Relaxed structures: Pm-3m LaPb3(110) on Fm-3m CaO(100)

2 cells of LaPb3(110) on 6 of CaO(100), with [1-10] along [011]; the film is strained by +3.3% and −2.6% in the plane and −0.9% along its normal. The learned potential PET-MAD placed the film on the substrate, for up to three pairs of terminations. DFT then relaxed up to 6 Å on each side of the interface, with the rest of the substrate held and the rest of the film rigid, and the same atoms of each slab alone.

The interface (48 Ca, 8 La, 48 O and 24 Pb atoms), relaxed in r2SCAN+rVV10:
128
Lattice="6.7783 0 0 0 10.1675 0 0 0 44.8" pbc="T T F"
Ca 1.696 1.692 6.713
Ca 5.085 1.692 6.713
O -0.001 3.386 6.744
O 3.389 3.386 6.744
Ca 1.696 5.081 6.713
Ca 5.085 5.081 6.713
O -0.001 6.775 6.744
O 3.389 6.775 6.744
Ca 1.696 8.47 6.713
Ca 5.085 8.47 6.713
O -0.001 10.165 6.744
O 3.389 10.165 6.744
O 1.694 1.694 9.089
O 5.083 1.694 9.089
Ca 0.001 3.388 9.079
Ca 3.39 3.388 9.079
O 1.694 5.084 9.089
O 5.083 5.084 9.089
Ca 0.001 6.777 9.079
Ca 3.39 6.777 9.079
O 1.694 8.473 9.089
O 5.083 8.473 9.089
Ca 0.001 10.166 9.079
Ca 3.39 10.166 9.079
O 0 0 11.471
O 3.389 0 11.471
Ca 1.695 1.695 11.471
Ca 5.084 1.695 11.471
O 0 3.389 11.471
O 3.389 3.389 11.471
Ca 1.695 5.084 11.471
Ca 5.084 5.084 11.471
O 0 6.778 11.471
O 3.389 6.778 11.471
Ca 1.695 8.473 11.471
Ca 5.084 8.473 11.471
Ca 0 0 13.867
Ca 3.389 0 13.867
O 1.695 1.695 13.867
O 5.084 1.695 13.867
Ca 0 3.389 13.867
Ca 3.389 3.389 13.867
O 1.695 5.084 13.867
O 5.084 5.084 13.867
Ca 0 6.778 13.867
Ca 3.389 6.778 13.867
O 1.695 8.473 13.867
O 5.084 8.473 13.867
O 0 0 16.264
O 3.389 0 16.264
Ca 1.695 1.695 16.264
Ca 5.084 1.695 16.264
O 0 3.389 16.264
O 3.389 3.389 16.264
Ca 1.695 5.084 16.264
Ca 5.084 5.084 16.264
O 0 6.778 16.264
O 3.389 6.778 16.264
Ca 1.695 8.473 16.264
Ca 5.084 8.473 16.264
Ca 0 0 18.66
Ca 3.389 0 18.66
O 1.695 1.695 18.66
O 5.084 1.695 18.66
Ca 0 3.389 18.66
Ca 3.389 3.389 18.66
O 1.695 5.084 18.66
O 5.084 5.084 18.66
Ca 0 6.778 18.66
Ca 3.389 6.778 18.66
O 1.695 8.473 18.66
O 5.084 8.473 18.66
Ca 1.695 1.693 20.991
Ca 5.084 1.693 21.047
O 3.406 3.41 21.042
O 6.762 3.41 21.042
O 3.406 10.146 21.043
O 6.762 10.146 21.043
Ca 1.695 5.106 21.05
Ca 5.084 5.088 21.061
O 3.449 6.777 21.104
O 6.719 6.777 21.104
Ca 1.695 8.449 21.051
Ca 5.084 8.467 21.062
O 1.695 1.692 23.227
O 5.084 1.694 23.342
O 1.695 5.127 23.272
O 1.695 8.427 23.273
Ca 0.066 0.06 23.421
Ca 3.324 0.06 23.421
Ca 0.067 3.327 23.417
Ca 3.323 3.327 23.417
Ca 0.082 6.776 23.611
Ca 3.308 6.776 23.611
O 5.084 4.991 23.869
O 5.084 8.559 23.869
Pb 1.696 4.13 26.271
La 5.085 4.407 26.257
La 5.085 9.121 26.261
Pb 1.696 9.393 26.27
Pb 0.02 1.677 27.734
Pb 3.373 1.677 27.734
Pb 0.095 6.761 27.751
Pb 3.299 6.761 27.752
Pb 5.086 4.231 29.631
Pb 5.086 9.289 29.633
La 1.697 4.259 29.674
La 1.697 9.258 29.675
Pb 0.003 1.676 31.342
Pb 3.392 1.676 31.342
Pb 0.003 6.759 31.342
Pb 3.392 6.759 31.342
Pb 1.697 4.218 33.066
La 5.086 4.218 33.066
Pb 1.697 9.301 33.066
La 5.086 9.301 33.066
Pb 3.424 1.677 34.803
Pb 6.764 1.68 34.799
Pb 3.424 6.761 34.803
Pb 6.764 6.764 34.799
La 1.693 4.223 36.389
La 1.693 9.306 36.389
Pb 5.09 4.216 36.789
Pb 5.09 9.3 36.789
Pb 3.428 1.682 38.151
Pb 6.753 1.678 38.152
Pb 3.428 6.766 38.151
Pb 6.753 6.761 38.152

The strained slab of Pm-3m LaPb3(110) alone (8 La and 24 Pb atoms), relaxed in r2SCAN+rVV10:
32
Lattice="6.7783 0 0 0 10.1675 0 0 0 25.6" pbc="T T F"
Pb 1.702 4.206 6.803
Pb 1.702 9.289 6.803
La 5.091 4.201 7.184
La 5.09 9.285 7.184
Pb 0.098 1.659 8.436
Pb 3.307 1.66 8.436
Pb 0.098 6.743 8.436
Pb 3.307 6.743 8.437
La 1.703 4.199 10.317
La 1.703 9.283 10.318
Pb 5.091 4.205 10.381
Pb 5.091 9.288 10.381
Pb 0.01 1.659 12.019
Pb 3.399 1.659 12.019
Pb 0.01 6.743 12.019
Pb 3.399 6.743 12.019
Pb 1.704 4.201 13.743
La 5.093 4.201 13.743
Pb 1.704 9.285 13.743
La 5.093 9.285 13.743
Pb 3.431 1.661 15.48
Pb 6.771 1.663 15.475
Pb 3.431 6.745 15.48
Pb 6.771 6.747 15.475
La 1.7 4.206 17.066
La 1.7 9.29 17.066
Pb 5.097 4.2 17.465
Pb 5.097 9.284 17.465
Pb 3.435 1.666 18.828
Pb 6.76 1.661 18.829
Pb 3.435 6.75 18.828
Pb 6.76 6.745 18.829

The interface (48 Ca, 8 La, 48 O and 24 Pb atoms), relaxed in r2SCAN+rVV10:
128
Lattice="6.7783 0 0 0 10.1675 0 0 0 44.8" pbc="T T F"
Ca 1.696 1.692 6.625
Ca 5.085 1.692 6.625
Ca 1.696 5.081 6.625
Ca 5.085 5.081 6.625
Ca 1.696 8.47 6.625
Ca 5.085 8.47 6.625
O -0.001 3.386 6.656
O 3.389 3.386 6.656
O -0.001 6.775 6.656
O 3.389 6.775 6.656
O -0.001 10.165 6.656
O 3.389 10.165 6.656
O 1.694 1.694 9
O 5.083 1.694 9
Ca 0.001 3.388 8.991
Ca 3.39 3.388 8.991
O 1.694 5.084 9
O 5.083 5.084 9
Ca 0.001 6.777 8.991
Ca 3.39 6.777 8.991
O 1.694 8.473 9
O 5.083 8.473 9
Ca 0.001 10.166 8.991
Ca 3.39 10.166 8.991
O 0 0 11.382
O 3.389 0 11.382
Ca 1.695 1.695 11.382
Ca 5.084 1.695 11.382
O 0 3.389 11.382
O 3.389 3.389 11.382
Ca 1.695 5.084 11.382
Ca 5.084 5.084 11.382
O 0 6.778 11.382
O 3.389 6.778 11.382
Ca 1.695 8.473 11.382
Ca 5.084 8.473 11.382
Ca 0 0 13.779
Ca 3.389 0 13.779
O 1.695 1.695 13.779
O 5.084 1.695 13.779
Ca 0 3.389 13.779
Ca 3.389 3.389 13.779
O 1.695 5.084 13.779
O 5.084 5.084 13.779
Ca 0 6.778 13.779
Ca 3.389 6.778 13.779
O 1.695 8.473 13.779
O 5.084 8.473 13.779
O 0 0 16.175
O 3.389 0 16.175
Ca 1.695 1.695 16.175
Ca 5.084 1.695 16.175
O 0 3.389 16.175
O 3.389 3.389 16.175
Ca 1.695 5.084 16.175
Ca 5.084 5.084 16.175
O 0 6.778 16.175
O 3.389 6.778 16.175
Ca 1.695 8.473 16.175
Ca 5.084 8.473 16.175
Ca 0 0 18.572
Ca 3.389 0 18.572
O 1.695 1.695 18.572
O 5.084 1.695 18.572
Ca 0 3.389 18.572
Ca 3.389 3.389 18.572
O 1.695 5.084 18.572
O 5.084 5.084 18.572
Ca 0 6.778 18.572
Ca 3.389 6.778 18.572
O 1.695 8.473 18.572
O 5.084 8.473 18.572
O 0.002 3.38 20.949
O 3.391 3.38 20.949
Ca 1.695 5.083 20.927
Ca 5.086 5.083 20.927
Ca 1.696 1.689 20.972
Ca 5.085 1.689 20.972
O 0.002 6.792 20.96
O 3.391 6.792 20.958
Ca 1.696 8.479 20.982
Ca 5.085 8.479 20.982
O 0.002 10.163 21.008
O 3.391 10.163 21.003
O 1.699 5.083 23.207
O 5.084 5.083 23.207
O 1.698 1.702 23.313
O 5.085 1.703 23.313
Ca 0.003 3.436 23.312
Ca 3.392 3.435 23.306
Ca 0.003 6.715 23.326
Ca 3.392 6.713 23.313
Ca 0.002 0.018 23.424
Ca 3.392 0.018 23.424
O 1.7 8.464 23.353
O 5.084 8.464 23.353
Pb 1.688 7.927 26.035
Pb 5.106 7.927 26.035
Pb 1.676 2.463 26.12
Pb 5.12 2.464 26.121
Pb 0.012 5.19 27.345
Pb 0.011 0.095 27.589
La 3.401 5.2 27.806
La 3.4 0.095 27.973
Pb 1.686 2.698 29.47
Pb 5.119 2.698 29.47
Pb 1.686 7.676 29.466
Pb 5.119 7.676 29.465
La 0.013 0.104 31.204
Pb 3.402 0.104 31.204
La 0.013 5.188 31.204
Pb 3.402 5.188 31.204
Pb 1.708 2.646 32.928
Pb 5.097 2.646 32.928
Pb 1.708 7.73 32.928
Pb 5.097 7.73 32.928
Pb 0.013 0.109 34.5
Pb 0.013 5.193 34.5
La 3.398 0.102 34.596
La 3.398 5.186 34.596
Pb 1.807 2.644 36.48
Pb 4.987 2.645 36.475
Pb 1.807 7.728 36.48
Pb 4.987 7.729 36.475
La 0.006 0.105 37.704
La 0.006 5.189 37.704
Pb 3.397 0.111 38.174
Pb 3.397 5.195 38.174

The strained slab of Pm-3m LaPb3(110) alone (8 La and 24 Pb atoms), relaxed in r2SCAN+rVV10:
32
Lattice="6.7783 0 0 0 10.1675 0 0 0 25.6" pbc="T T F"
Pb 1.623 2.642 6.817
Pb 5.217 2.641 6.817
Pb 1.622 7.725 6.818
Pb 5.217 7.725 6.818
Pb 0.03 0.1 8.158
Pb 0.031 5.183 8.158
La 3.42 0.1 8.537
La 3.42 5.184 8.537
Pb 1.726 2.642 10.13
Pb 5.112 2.642 10.13
Pb 1.727 7.726 10.131
Pb 5.112 7.726 10.13
La 0.029 0.1 11.867
Pb 3.418 0.1 11.867
La 0.029 5.184 11.867
Pb 3.418 5.184 11.867
Pb 1.723 2.642 13.591
Pb 5.113 2.642 13.591
Pb 1.723 7.726 13.591
Pb 5.113 7.726 13.591
Pb 0.029 0.105 15.163
Pb 0.029 5.189 15.163
La 3.414 0.098 15.26
La 3.414 5.182 15.26
Pb 1.823 2.64 17.143
Pb 5.003 2.641 17.139
Pb 1.823 7.724 17.143
Pb 5.003 7.724 17.139
La 0.021 0.101 18.367
La 0.021 5.185 18.367
Pb 3.413 0.107 18.837
Pb 3.413 5.191 18.837

The interface (48 Ca, 8 La, 48 O and 24 Pb atoms), relaxed in r2SCAN+rVV10:
128
Lattice="6.7783 0 0 0 10.1675 0 0 0 46.08" pbc="T T F"
Ca 1.696 1.692 6.741
Ca 5.085 1.692 6.741
Ca 1.696 5.081 6.741
Ca 5.085 5.081 6.741
Ca 1.696 8.47 6.741
Ca 5.085 8.47 6.741
O -0.001 3.386 6.772
O 3.389 3.386 6.772
O -0.001 6.775 6.772
O 3.389 6.775 6.772
O -0.001 10.165 6.772
O 3.389 10.165 6.772
O 1.694 1.694 9.116
O 5.083 1.694 9.116
Ca 0.001 3.388 9.107
Ca 3.39 3.388 9.107
O 1.694 5.084 9.116
O 5.083 5.084 9.116
Ca 0.001 6.777 9.107
Ca 3.39 6.777 9.107
O 1.694 8.473 9.116
O 5.083 8.473 9.116
Ca 0.001 10.166 9.107
Ca 3.39 10.166 9.107
O 0 0 11.498
O 3.389 0 11.498
Ca 1.695 1.695 11.498
Ca 5.084 1.695 11.498
O 0 3.389 11.498
O 3.389 3.389 11.498
Ca 1.695 5.084 11.498
Ca 5.084 5.084 11.498
O 0 6.778 11.498
O 3.389 6.778 11.498
Ca 1.695 8.473 11.498
Ca 5.084 8.473 11.498
Ca 0 0 13.895
Ca 3.389 0 13.895
O 1.695 1.695 13.895
O 5.084 1.695 13.895
Ca 0 3.389 13.895
Ca 3.389 3.389 13.895
O 1.695 5.084 13.895
O 5.084 5.084 13.895
Ca 0 6.778 13.895
Ca 3.389 6.778 13.895
O 1.695 8.473 13.895
O 5.084 8.473 13.895
O 0 0 16.291
O 3.389 0 16.291
Ca 1.695 1.695 16.291
Ca 5.084 1.695 16.291
O 0 3.389 16.291
O 3.389 3.389 16.291
Ca 1.695 5.084 16.291
Ca 5.084 5.084 16.291
O 0 6.778 16.291
O 3.389 6.778 16.291
Ca 1.695 8.473 16.291
Ca 5.084 8.473 16.291
Ca 0 0 18.688
Ca 3.389 0 18.688
O 1.695 1.695 18.688
O 5.084 1.695 18.688
Ca 0 3.389 18.688
Ca 3.389 3.389 18.688
O 1.695 5.084 18.688
O 5.084 5.084 18.688
Ca 0 6.778 18.688
Ca 3.389 6.778 18.688
O 1.695 8.473 18.688
O 5.084 8.473 18.688
Ca 1.689 1.698 21.076
Ca 5.088 1.697 21.062
O 3.394 3.389 21.074
O 6.771 3.389 21.081
Ca 1.689 5.081 21.076
Ca 5.088 5.081 21.062
O 0.011 6.785 21.099
O 3.378 6.787 21.09
Ca 1.688 8.473 21.081
Ca 5.092 8.473 21.075
O 0.011 10.161 21.099
O 3.378 10.159 21.09
Ca 3.429 0.035 23.426
O 1.697 1.693 23.392
O 5.075 1.693 23.388
Ca 3.401 3.389 23.433
O 1.697 5.085 23.393
O 5.075 5.085 23.388
Ca 3.429 6.744 23.426
O 5.083 8.473 23.369
Ca 6.738 0.033 23.491
Ca 6.759 3.389 23.457
Ca 6.738 6.746 23.491
O 1.697 8.473 23.542
Pb 1.908 8.476 25.968
Pb 1.712 3.396 26.355
Pb 0.194 0.697 27.191
Pb 0.193 6.087 27.193
La 3.652 0.879 27.776
La 3.652 5.916 27.777
Pb 5.408 3.397 29.336
Pb 1.865 8.482 29.295
Pb 5.323 8.481 29.339
Pb 1.942 3.398 29.432
La 0.308 0.837 31.028
La 0.308 5.959 31.027
Pb 3.678 0.853 31.092
Pb 3.678 5.939 31.093
Pb 1.966 3.397 32.788
Pb 5.356 3.397 32.788
Pb 1.966 8.48 32.788
Pb 5.356 8.48 32.788
Pb 0.289 0.856 34.437
Pb 0.289 5.94 34.437
La 3.671 0.852 34.482
La 3.671 5.936 34.482
Pb 1.915 3.397 36.209
Pb 5.178 3.397 36.249
Pb 1.915 8.48 36.209
Pb 5.178 8.48 36.249
La 0.25 0.86 37.746
La 0.25 5.944 37.746
Pb 3.666 0.864 38.308
Pb 3.666 5.947 38.308
Pb 5.415 3.405 39.38
Pb 5.415 8.489 39.38

The strained slab of Pm-3m LaPb3(110) alone (8 La and 24 Pb atoms), relaxed in r2SCAN+rVV10:
32
Lattice="6.7783 0 0 0 10.1675 0 0 0 26.88" pbc="T T F"
Pb 1.821 3.391 6.862
Pb 1.822 8.475 6.861
Pb 0.167 0.843 7.815
Pb 0.167 5.928 7.815
La 3.63 0.858 8.42
La 3.63 5.941 8.42
Pb 1.843 3.402 9.974
Pb 5.321 3.399 10.021
Pb 1.843 8.486 9.973
Pb 5.32 8.483 10.021
La 0.296 0.859 11.709
Pb 3.665 0.856 11.74
La 0.296 5.943 11.709
Pb 3.665 5.939 11.74
Pb 1.944 3.398 13.449
Pb 5.333 3.398 13.449
Pb 1.944 8.481 13.449
Pb 5.333 8.481 13.449
Pb 0.266 0.857 15.098
La 3.649 0.853 15.143
Pb 0.266 5.941 15.098
La 3.649 5.937 15.143
Pb 1.892 3.398 16.869
Pb 5.156 3.398 16.91
Pb 1.892 8.481 16.869
Pb 5.156 8.481 16.91
La 0.227 0.861 18.407
La 0.227 5.945 18.407
Pb 3.643 0.865 18.969
Pb 3.643 5.949 18.969
Pb 5.393 3.406 20.041
Pb 5.393 8.49 20.041
